Relaxed structures from a DFT study of interstitial F in amorphous InGaZnO4

They can include metastable forms and reference structures, such as a clean host or a free molecule. Learned potentials proposed many of the starting structures, and made any amorphous part.

A periodic cell (FGa24In24O96Zn24, charge -1), relaxed in r2SCAN:
169
Lattice="12.9591 0 0 0 12.9591 0 0 0 12.9591" pbc="T T T"
O 7.6 0.438 0.113
Zn 1.261 10.221 0.231
O 10.386 0.625 0.279
O 3.37 5.757 0.288
Zn 11.42 9.849 0.331
In 5.404 6.26 0.483
In 10.206 2.681 0.617
In 12.116 6.935 0.846
O 0.422 0.98 1.125
Zn 8.805 8.642 1.086
Zn 11.825 12.748 1.143
O 7.713 6.954 1.228
O 2.83 9.674 1.177
O 10.688 8.369 1.31
O 12.689 10.997 1.274
O 9.427 4.471 1.357
O 6.684 2.59 1.51
O 3.457 0.019 1.599
In 2.558 4.3 1.584
In 4.328 11.1 1.585
O 8.912 11.191 1.591
O 6.075 9.602 1.748
Ga 7.118 0.855 1.843
O 4.038 2.95 2.047
Zn 1.629 12.729 2.121
O 0.869 7.02 2.185
O 5.621 5.422 2.335
O 6.081 12.342 2.289
O 0.641 3.992 2.371
Ga 7.284 10.9 2.358
O 10.944 2.561 2.612
Ga 5.658 3.593 2.677
In 2.315 8.361 2.666
O 11.486 6.013 2.838
Ga 3.708 1.349 2.865
O 8.409 0.593 3.118
In 12.89 2.103 3.053
Ga 7.903 6.873 3.074
O 4.189 7.685 3.13
O 11.706 12.556 3.144
Ga 0.351 5.592 3.224
Ga 12.609 10.933 3.222
O 8.937 8.458 3.316
O 1.447 11.256 3.329
Zn 9.845 12.323 3.32
In 10.085 4.354 3.354
Zn 10.825 7.876 3.401
O 1.94 1.358 3.472
O 2.853 5.221 3.55
F 8.186 3.166 3.767
O 4.201 10.831 3.832
Ga 4.579 5.986 3.872
In 5.461 9.135 3.934
O 12.011 9.358 3.906
O 5.113 1.361 4.078
O 7.079 10.493 4.131
O 8.639 5.639 4.196
O 6.515 7.266 4.238
Zn 5.453 12.312 4.373
O 5.467 4.19 4.476
O 1.991 8.922 4.656
Zn 8.807 9.871 4.759
In 7.968 1.411 4.935
Ga 2.44 10.882 4.923
O 0.492 5.474 5.045
O 12.924 1.734 5.127
O 9.758 11.499 5.108
Zn 7.31 4.615 5.215
Ga 1.739 1.198 5.43
O 10.863 3.975 5.37
O 2.966 12.684 5.401
O 11.183 7.152 5.486
In 2.385 4.763 5.606
O 6.796 12.815 5.716
O 4.029 6.249 5.75
In 12.871 8.929 5.777
In 4.906 2.589 5.942
O 2.781 2.729 5.857
Ga 11.803 5.438 5.892
O 0.567 10.941 5.899
Ga 7.048 7.681 5.984
O 5.588 8.793 6.145
Zn 11.399 2.215 6.183
O 7.056 2.855 6.172
In 3.097 8.137 6.328
O 9.52 1.32 6.393
O 8.565 8.693 6.379
O 6.934 6.002 6.729
O 3.272 10.241 6.655
Ga 9.815 12.397 6.693
Ga 10.179 7.824 6.883
O 1.16 7.883 7.081
O 11.286 9.252 7.228
O 1.313 0.402 7.292
Ga 0.079 11.932 7.312
In 3.357 12.257 7.435
O 4.745 1.066 7.471
Ga 5.2 5.945 7.507
Ga 6.36 12.848 7.462
O 11.42 12.755 7.546
O 4.745 4.142 7.602
Zn 8.097 2.378 7.737
O 2.024 5.032 7.702
O 12.151 5.489 7.69
O 8.682 11.699 7.983
O 12.377 2.45 8.104
O 4.185 7.442 8.082
In 5.194 9.516 8.11
O 5.307 11.547 8.119
O 9.574 6.748 8.204
Zn 8.519 9.8 8.27
Zn 7.993 5.676 8.574
In 0.83 6.552 8.596
O 7.123 0.981 8.72
Zn 1.31 1.716 8.705
Ga 3.255 4.149 8.714
Ga 12.156 4.083 8.838
O 8.374 3.823 8.891
O 0.018 11.083 9.041
O 7 8.989 9.062
Zn 11.784 9.548 9.075
Zn 11.547 0.956 9.163
O 6.148 6.108 9.276
O 2.918 2.483 9.358
O 2.673 12.29 9.386
In 4.921 1.586 9.557
Zn 8.551 12.928 9.587
O 9.842 1.422 9.819
O 12.273 7.706 9.763
O 9.874 9.27 9.788
O 4.097 9.469 9.922
O 10.805 4.415 10.074
O 0.445 4.615 10.13
O 3.821 5.135 10.226
In 10.316 7.006 10.158
In 4.047 7.4 10.208
Ga 1.054 12.034 10.227
Ga 9.385 3.169 10.261
O 0.289 0.817 10.409
O 1.998 7.051 10.354
Zn 5.844 4.68 10.532
Zn 7.036 7.673 10.462
O 4.98 0.023 10.829
O 5.924 2.82 10.812
O 8.45 6.433 10.808
In 3.817 11.269 10.879
O 8.174 11.79 11.122
Ga 9.056 10.128 11.188
Zn 0.538 7.735 11.323
Ga 12.032 4.798 11.585
In 2.189 5.106 11.57
O 1.811 11.332 11.728
O 5.46 7.651 11.831
Zn 6.385 12.441 11.919
O 8.808 3.279 11.99
In 0.622 1.95 12.249
O 10.777 6.144 12.179
O 10.368 10.965 12.191
O 8.009 9.094 12.277
O 11.882 3.134 12.358
O 6.572 4.919 12.394
O 0.382 5.881 12.436
Zn 6.847 2.901 12.502
O 5.144 10.968 12.539
O 2.071 3.311 12.624
In 8.631 5.516 12.727
Zn 6.096 9.302 12.719
O 0.018 8.748 12.753
Ga 9.144 12.277 12.909

A periodic cell (FGa24In24O96Zn24, charge -1), relaxed in HSE06:
169
Lattice="12.9591 0 0 0 12.9591 0 0 0 12.9591" pbc="T T T"
O 7.578 0.441 0.12
Zn 1.269 10.209 0.221
O 10.372 0.635 0.3
O 3.368 5.74 0.265
Zn 11.441 9.856 0.336
In 5.393 6.232 0.445
In 10.227 2.687 0.612
In 12.135 6.941 0.843
O 0.418 0.99 1.133
Zn 8.823 8.615 1.08
O 7.73 6.935 1.23
O 2.818 9.685 1.212
Zn 11.822 12.759 1.163
O 9.447 4.466 1.343
O 10.709 8.366 1.305
O 12.71 11.004 1.274
O 6.671 2.593 1.52
O 3.448 0.008 1.612
In 2.565 4.304 1.567
In 4.323 11.098 1.591
O 8.887 11.22 1.607
O 6.05 9.613 1.752
Ga 7.111 0.859 1.85
O 4.023 2.945 2.033
Zn 1.62 12.73 2.139
O 0.881 7.035 2.19
O 5.573 5.433 2.307
O 6.07 12.348 2.293
O 0.665 4.004 2.362
Ga 7.262 10.902 2.357
O 10.982 2.59 2.593
Ga 5.632 3.608 2.654
In 2.313 8.374 2.691
O 11.508 6.014 2.826
Ga 3.699 1.35 2.86
O 8.389 0.601 3.131
In 12.913 2.135 3.054
Ga 7.917 6.884 3.072
O 11.675 12.522 3.14
Ga 0.372 5.6 3.217
O 4.173 7.701 3.172
Ga 12.603 10.926 3.217
In 10.102 4.361 3.34
O 8.956 8.455 3.311
Zn 9.813 12.306 3.32
Zn 10.845 7.878 3.399
O 1.429 11.269 3.36
O 1.94 1.362 3.475
O 2.851 5.213 3.546
F 8.245 3.153 3.8
O 4.198 10.83 3.838
Ga 4.562 5.991 3.864
In 5.455 9.141 3.946
O 12.028 9.355 3.924
O 5.081 1.364 4.086
O 7.075 10.48 4.124
O 8.641 5.628 4.168
O 6.527 7.282 4.224
Zn 5.444 12.322 4.369
O 5.468 4.194 4.451
O 1.99 8.926 4.67
Zn 8.797 9.864 4.767
In 7.97 1.404 4.947
Ga 2.435 10.88 4.934
O 0.505 5.466 5.035
O 12.933 1.736 5.115
O 9.739 11.496 5.116
Zn 7.308 4.609 5.191
Ga 1.744 1.204 5.433
O 10.885 3.98 5.351
O 2.952 12.68 5.421
O 11.185 7.139 5.494
In 2.392 4.771 5.606
O 4.018 6.257 5.747
O 6.782 12.826 5.718
O 2.786 2.743 5.844
In 12.876 8.942 5.794
In 4.901 2.592 5.934
Ga 11.821 5.435 5.885
O 0.581 10.93 5.941
Ga 7.051 7.679 5.971
O 5.598 8.787 6.148
Zn 11.402 2.214 6.171
O 7.038 2.847 6.163
In 3.094 8.136 6.336
O 9.516 1.313 6.389
O 8.572 8.672 6.378
O 6.935 6 6.709
O 3.275 10.229 6.658
Ga 9.822 12.394 6.695
Ga 10.186 7.808 6.886
O 1.163 7.875 7.077
O 11.291 9.232 7.234
O 1.316 0.412 7.3
Ga 0.085 11.947 7.325
In 3.348 12.245 7.437
O 4.729 1.079 7.484
Ga 5.213 5.947 7.505
O 11.431 12.774 7.527
Ga 6.322 12.873 7.453
O 4.735 4.155 7.585
Zn 8.077 2.371 7.735
O 2.024 5.04 7.698
O 12.159 5.481 7.683
O 8.736 11.678 8.002
O 12.381 2.458 8.118
O 4.204 7.441 8.084
In 5.203 9.519 8.102
O 5.295 11.543 8.08
O 9.579 6.758 8.225
Zn 8.527 9.789 8.283
Zn 8.014 5.649 8.538
In 0.822 6.552 8.587
O 7.124 0.964 8.709
Zn 1.312 1.718 8.721
Ga 3.258 4.162 8.704
Ga 12.157 4.089 8.843
O 8.399 3.807 8.885
O 6.993 8.991 9.06
Zn 11.776 9.553 9.079
O 12.956 11.107 9.056
Zn 11.547 0.961 9.157
O 6.181 6.079 9.256
O 2.925 2.499 9.354
O 2.668 12.277 9.38
In 4.896 1.578 9.571
Zn 8.555 12.914 9.579
O 9.848 1.408 9.834
O 12.26 7.701 9.754
O 9.872 9.272 9.823
O 4.104 9.474 9.908
O 10.814 4.394 10.08
O 0.443 4.634 10.128
O 3.817 5.154 10.216
In 10.305 7.03 10.175
In 4.019 7.419 10.199
Ga 1.056 12.037 10.233
Ga 9.398 3.154 10.262
O 1.989 7.053 10.338
O 0.307 0.821 10.432
Zn 7.019 7.639 10.43
Zn 5.834 4.669 10.527
O 5.904 2.808 10.809
O 8.461 6.46 10.848
O 4.981 12.957 10.805
In 3.812 11.26 10.873
O 8.177 11.796 11.138
Ga 9.052 10.137 11.218
Zn 0.513 7.71 11.312
Ga 12.033 4.803 11.583
In 2.184 5.103 11.556
O 1.821 11.312 11.713
O 5.44 7.64 11.816
Zn 6.376 12.423 11.92
O 8.817 3.275 11.988
O 10.794 6.151 12.171
O 10.357 10.971 12.223
In 0.62 1.954 12.264
O 8.004 9.121 12.31
O 11.895 3.141 12.358
O 6.58 4.912 12.384
O 0.388 5.882 12.435
Zn 6.861 2.891 12.493
O 5.122 10.96 12.539
O 2.062 3.317 12.608
In 8.635 5.508 12.731
O 0.024 8.744 12.741
Zn 6.088 9.294 12.722
Ga 9.132 12.292 12.924
